Relaxed structures from a DFT study of a single Rh adatom at a B step (with a triangular microfacet), with Cu in every second site of its edge, of Rh(111)

They can include metastable forms and reference structures, such as a clean host or a free molecule. Learned potentials proposed many of the starting structures, and made any amorphous part.

A clean slab (Cu2Rh94, net moment 1.7 μB), relaxed in r2SCAN+rVV10 with the first 48 atoms held:
96
Lattice="10.7147 0 0 0 12.564 0 0 0 24.8" pbc="T T F"
Rh 0 4.569 2
Rh 2.678 4.569 2
Rh 5.357 4.569 2
Rh 8.036 4.569 2
Rh 1.339 6.853 2.404
Rh 4.018 6.853 2.404
Rh 6.696 6.853 2.404
Rh 9.375 6.853 2.404
Rh 0 9.137 2.808
Rh 2.678 9.137 2.808
Rh 5.357 9.137 2.808
Rh 8.036 9.137 2.808
Rh 1.339 11.422 3.212
Rh 4.018 11.422 3.212
Rh 6.696 11.422 3.212
Rh 9.375 11.422 3.212
Rh 0 1.142 3.615
Rh 2.678 1.142 3.615
Rh 5.357 1.142 3.615
Rh 8.036 1.142 3.615
Rh 1.339 3.427 4.019
Rh 4.018 3.427 4.019
Rh 6.696 3.427 4.019
Rh 9.375 3.427 4.019
Rh 0 5.711 4.423
Rh 2.678 5.711 4.423
Rh 5.357 5.711 4.423
Rh 8.036 5.711 4.423
Rh 1.339 7.995 4.827
Rh 4.018 7.995 4.827
Rh 6.696 7.995 4.827
Rh 9.375 7.995 4.827
Rh 0 10.28 5.231
Rh 2.678 10.28 5.231
Rh 5.357 10.28 5.231
Rh 8.036 10.28 5.231
Rh 1.339 0 5.634
Rh 4.018 0 5.634
Rh 6.696 0 5.634
Rh 9.375 0 5.634
Rh 0 2.284 6.038
Rh 2.678 2.284 6.038
Rh 5.357 2.284 6.038
Rh 8.036 2.284 6.038
Rh 1.339 4.569 6.442
Rh 4.018 4.569 6.442
Rh 6.696 4.569 6.442
Rh 9.375 4.569 6.442
Rh 0 6.847 6.816
Rh 2.678 6.847 6.816
Rh 5.357 6.847 6.816
Rh 8.036 6.847 6.816
Rh 1.339 9.124 7.234
Rh 4.018 9.12 7.243
Rh 6.696 9.124 7.234
Rh 9.375 9.12 7.243
Rh 2.68 11.409 7.626
Rh 5.356 11.409 7.626
Rh 8.037 11.409 7.626
Rh 10.713 11.409 7.626
Rh 1.339 1.119 8.038
Rh 4.018 1.127 8.044
Rh 6.696 1.119 8.038
Rh 9.375 1.127 8.044
Rh 2.679 3.404 8.426
Rh 5.356 3.404 8.426
Rh 8.037 3.404 8.426
Rh 10.714 3.404 8.426
Rh 1.339 5.716 8.826
Rh 4.018 5.705 8.815
Rh 6.696 5.716 8.826
Rh 9.375 5.705 8.815
Rh 0.001 8.019 9.289
Rh 2.678 8.019 9.289
Rh 5.358 8.019 9.289
Rh 8.035 8.019 9.289
Rh 1.339 10.3 9.635
Rh 4.018 10.28 9.625
Rh 6.696 10.3 9.635
Rh 9.375 10.28 9.625
Rh 0 12.561 10.028
Rh 2.678 12.561 10.028
Rh 5.357 12.561 10.028
Rh 8.036 12.561 10.028
Rh 1.339 2.283 10.422
Rh 4.018 2.285 10.424
Rh 6.696 2.283 10.422
Rh 9.375 2.285 10.424
Rh 0.002 4.538 10.805
Rh 2.676 4.538 10.805
Rh 5.359 4.538 10.805
Rh 8.034 4.538 10.805
Cu 4.018 6.77 11.136
Cu 9.375 6.77 11.136
Rh 1.339 6.768 11.15
Rh 6.696 6.768 11.15

A clean slab (Cu2Rh94), relaxed in PBEsol with the first 48 atoms held:
96
Lattice="10.692 0 0 0 12.5375 0 0 0 24.7477" pbc="T T F"
Rh 0 4.559 1.996
Rh 2.673 4.559 1.996
Rh 5.346 4.559 1.996
Rh 8.019 4.559 1.996
Rh 1.336 6.839 2.399
Rh 4.009 6.839 2.399
Rh 6.682 6.839 2.399
Rh 9.355 6.839 2.399
Rh 0 9.118 2.802
Rh 2.673 9.118 2.802
Rh 5.346 9.118 2.802
Rh 8.019 9.118 2.802
Rh 1.336 11.398 3.205
Rh 4.009 11.398 3.205
Rh 6.682 11.398 3.205
Rh 9.355 11.398 3.205
Rh 0 1.14 3.608
Rh 2.673 1.14 3.608
Rh 5.346 1.14 3.608
Rh 8.019 1.14 3.608
Rh 1.336 3.419 4.011
Rh 4.009 3.419 4.011
Rh 6.682 3.419 4.011
Rh 9.355 3.419 4.011
Rh 0 5.699 4.414
Rh 2.673 5.699 4.414
Rh 5.346 5.699 4.414
Rh 8.019 5.699 4.414
Rh 1.336 7.978 4.817
Rh 4.009 7.978 4.817
Rh 6.682 7.978 4.817
Rh 9.355 7.978 4.817
Rh 0 10.258 5.22
Rh 2.673 10.258 5.22
Rh 5.346 10.258 5.22
Rh 8.019 10.258 5.22
Rh 1.336 0 5.622
Rh 4.009 0 5.622
Rh 6.682 0 5.622
Rh 9.355 0 5.622
Rh 0 2.28 6.026
Rh 2.673 2.28 6.026
Rh 5.346 2.28 6.026
Rh 8.019 2.28 6.026
Rh 1.336 4.559 6.429
Rh 4.009 4.559 6.429
Rh 6.682 4.559 6.429
Rh 9.355 4.559 6.429
Rh -0.001 6.832 6.8
Rh 2.674 6.832 6.8
Rh 5.345 6.832 6.8
Rh 8.02 6.832 6.8
Rh 1.336 9.105 7.215
Rh 4.009 9.103 7.224
Rh 6.682 9.105 7.215
Rh 9.355 9.103 7.224
Rh 2.675 11.39 7.605
Rh 5.344 11.39 7.605
Rh 8.021 11.39 7.605
Rh 10.69 11.39 7.605
Rh 1.336 1.119 8.018
Rh 4.009 1.128 8.025
Rh 6.682 1.119 8.018
Rh 9.355 1.128 8.025
Rh 2.674 3.396 8.404
Rh 5.345 3.396 8.404
Rh 8.02 3.396 8.404
Rh 10.691 3.396 8.404
Rh 1.336 5.705 8.807
Rh 4.009 5.693 8.793
Rh 6.682 5.705 8.807
Rh 9.355 5.693 8.793
Rh 0.001 8.004 9.262
Rh 2.672 8.004 9.262
Rh 5.347 8.004 9.262
Rh 8.018 8.004 9.262
Rh 1.336 10.281 9.603
Rh 4.009 10.262 9.594
Rh 6.682 10.281 9.603
Rh 9.355 10.262 9.594
Rh 0.001 0 9.999
Rh 2.672 0 9.999
Rh 5.347 0 9.999
Rh 8.018 0 9.999
Rh 1.336 2.277 10.388
Rh 4.009 2.29 10.395
Rh 6.682 2.277 10.388
Rh 9.355 2.29 10.395
Rh 0.005 4.526 10.771
Rh 2.667 4.526 10.771
Rh 5.351 4.526 10.771
Rh 8.013 4.526 10.771
Rh 1.336 6.746 11.114
Rh 6.682 6.746 11.114
Cu 4.009 6.751 11.109
Cu 9.355 6.751 11.109

A clean slab (Cu2Rh94), relaxed in RPBE with the first 48 atoms held:
96
Lattice="10.9002 0 0 0 12.7817 0 0 0 25.2295" pbc="T T F"
Rh 0 4.648 2.035
Rh 2.725 4.648 2.035
Rh 5.45 4.648 2.035
Rh 8.175 4.648 2.035
Rh 1.362 6.972 2.445
Rh 4.087 6.972 2.445
Rh 6.812 6.972 2.445
Rh 9.537 6.972 2.445
Rh 0 9.296 2.856
Rh 2.725 9.296 2.856
Rh 5.45 9.296 2.856
Rh 8.175 9.296 2.856
Rh 1.362 11.62 3.267
Rh 4.087 11.62 3.267
Rh 6.812 11.62 3.267
Rh 9.537 11.62 3.267
Rh 0 1.162 3.678
Rh 2.725 1.162 3.678
Rh 5.45 1.162 3.678
Rh 8.175 1.162 3.678
Rh 1.362 3.486 4.089
Rh 4.087 3.486 4.089
Rh 6.812 3.486 4.089
Rh 9.537 3.486 4.089
Rh 0 5.81 4.5
Rh 2.725 5.81 4.5
Rh 5.45 5.81 4.5
Rh 8.175 5.81 4.5
Rh 1.362 8.134 4.91
Rh 4.087 8.134 4.91
Rh 6.812 8.134 4.91
Rh 9.537 8.134 4.91
Rh 0 10.458 5.321
Rh 2.725 10.458 5.321
Rh 5.45 10.458 5.321
Rh 8.175 10.458 5.321
Rh 1.362 0 5.732
Rh 4.087 0 5.732
Rh 6.812 0 5.732
Rh 9.537 0 5.732
Rh 0 2.324 6.143
Rh 2.725 2.324 6.143
Rh 5.45 2.324 6.143
Rh 8.175 2.324 6.143
Rh 1.362 4.648 6.554
Rh 4.087 4.648 6.554
Rh 6.812 4.648 6.554
Rh 9.537 4.648 6.554
Rh -0.001 6.963 6.929
Rh 2.725 6.963 6.929
Rh 5.449 6.963 6.929
Rh 8.176 6.963 6.929
Rh 1.362 9.28 7.349
Rh 6.812 9.28 7.349
Rh 4.087 9.278 7.361
Rh 9.537 9.278 7.361
Rh 2.727 11.611 7.747
Rh 5.448 11.611 7.747
Rh 8.177 11.611 7.747
Rh 10.898 11.611 7.747
Rh 1.362 1.139 8.171
Rh 4.087 1.149 8.178
Rh 6.812 1.139 8.171
Rh 9.537 1.149 8.178
Rh 2.726 3.462 8.564
Rh 5.449 3.462 8.564
Rh 8.176 3.462 8.564
Rh 10.899 3.462 8.564
Rh 1.362 5.819 8.979
Rh 4.087 5.806 8.964
Rh 6.812 5.819 8.979
Rh 9.537 5.806 8.964
Rh 0.002 8.161 9.439
Rh 2.723 8.161 9.439
Rh 5.452 8.161 9.439
Rh 8.173 8.161 9.439
Rh 1.362 10.482 9.784
Rh 4.087 10.46 9.775
Rh 6.812 10.482 9.784
Rh 9.537 10.46 9.775
Rh 0.001 -0.001 10.191
Rh 2.724 -0.001 10.191
Rh 5.451 -0.001 10.191
Rh 8.174 -0.001 10.191
Rh 1.362 2.319 10.589
Rh 4.087 2.335 10.595
Rh 6.812 2.319 10.589
Rh 9.537 2.335 10.595
Rh 0.006 4.61 10.98
Rh 2.718 4.61 10.98
Rh 5.457 4.61 10.98
Rh 8.168 4.61 10.98
Rh 1.362 6.877 11.335
Cu 4.087 6.89 11.347
Rh 6.812 6.877 11.335
Cu 9.537 6.89 11.347
